Relaxed structures: P63/mmc LaSeF(10-10) on Fd-3m Si(110)

3 cells of LaSeF(10-10) on 5 of Si(110), with [1-21-3] along [1-11]; the film is strained by +2.9% and −1.9% in the plane and −0.3% along its normal. The learned potential PET-MAD placed the film on the substrate, for up to three pairs of terminations. DFT then relaxed up to 6 Å on each side of the interface, with the rest of the substrate held and the rest of the film rigid, and the same atoms of each slab alone.

The strained slab of P63/mmc LaSeF(10-10) alone (30 F, 30 La and 30 Se atoms), relaxed in r2SCAN+rVV10:
90
Lattice="-7.6806 5.431 0 -3.8403 -10.862 0 0 0 33.6" pbc="T T F"
F -5.578 -6.872 7.179
F -9.418 0.371 7.181
F -5.559 2.191 7.176
La -7.49 -7.771 8.383
La -3.65 -5.96 8.388
La -7.492 1.279 8.39
Se -4.629 -8.724 9.522
Se -6.499 -5.002 9.523
Se -2.659 -3.193 9.524
Se -8.471 -1.482 9.524
Se -4.635 0.327 9.521
Se -6.503 4.047 9.522
F -7.486 -7.769 10.733
F -3.646 -5.959 10.733
F -7.486 1.283 10.733
La -9.404 -4.149 10.768
La -5.563 -2.338 10.769
La -1.723 -0.526 10.769
La -5.566 -6.865 11.937
La -9.406 0.376 11.938
La -5.565 2.189 11.938
F -11.325 -5.055 11.978
F -7.485 -3.244 11.978
F -3.644 -1.433 11.978
Se -8.447 -5.955 13.165
Se -4.606 -4.145 13.164
Se -10.365 -2.343 13.164
Se -6.524 -0.531 13.163
Se -2.683 1.278 13.165
Se -8.446 3.096 13.163
F -5.566 -6.864 14.374
La -11.324 -5.054 14.391
La -7.484 -3.243 14.391
La -3.643 -1.433 14.391
F -9.407 0.377 14.374
F -5.566 2.187 14.374
La -7.485 -7.769 15.579
La -3.644 -5.958 15.579
F -9.403 -4.149 15.596
F -5.563 -2.338 15.596
F -1.723 -0.528 15.596
La -7.485 1.283 15.579
Se -4.6 -8.673 16.8
Se -6.519 -5.052 16.8
Se -2.679 -3.241 16.8
Se -8.441 -1.432 16.8
Se -4.6 0.378 16.8
Se -6.519 4 16.8
F -7.486 -7.769 18.006
F -3.646 -5.959 18.006
La -9.404 -4.148 18.023
La -5.564 -2.338 18.023
La -1.723 -0.528 18.023
F -7.487 1.282 18.006
La -5.564 -6.864 19.211
F -11.323 -5.054 19.228
F -7.483 -3.243 19.228
F -3.643 -1.433 19.228
La -9.405 0.378 19.211
La -5.564 2.188 19.211
Se -8.442 -5.966 20.43
Se -4.601 -4.155 20.43
Se -10.366 -2.334 20.43
Se -6.526 -0.524 20.43
Se -2.685 1.287 20.43
Se -8.442 3.086 20.43
F -5.564 -6.867 21.619
F -9.404 0.375 21.619
F -5.564 2.185 21.619
La -11.322 -5.053 21.665
La -7.481 -3.242 21.665
La -3.641 -1.432 21.665
La -7.485 -7.77 22.843
La -3.645 -5.96 22.843
La -7.486 1.282 22.843
F -9.4 -4.148 22.862
F -5.56 -2.338 22.862
F -1.72 -0.528 22.862
Se -4.569 -8.627 24.054
Se -6.55 -5.099 24.053
Se -2.71 -3.289 24.053
Se -8.409 -1.386 24.054
Se -4.569 0.424 24.054
Se -6.55 3.953 24.053
La -9.414 -4.155 25.215
La -5.574 -2.344 25.215
La -1.733 -0.534 25.215
F -11.335 -5.061 26.41
F -7.495 -3.25 26.41
F -3.654 -1.44 26.41
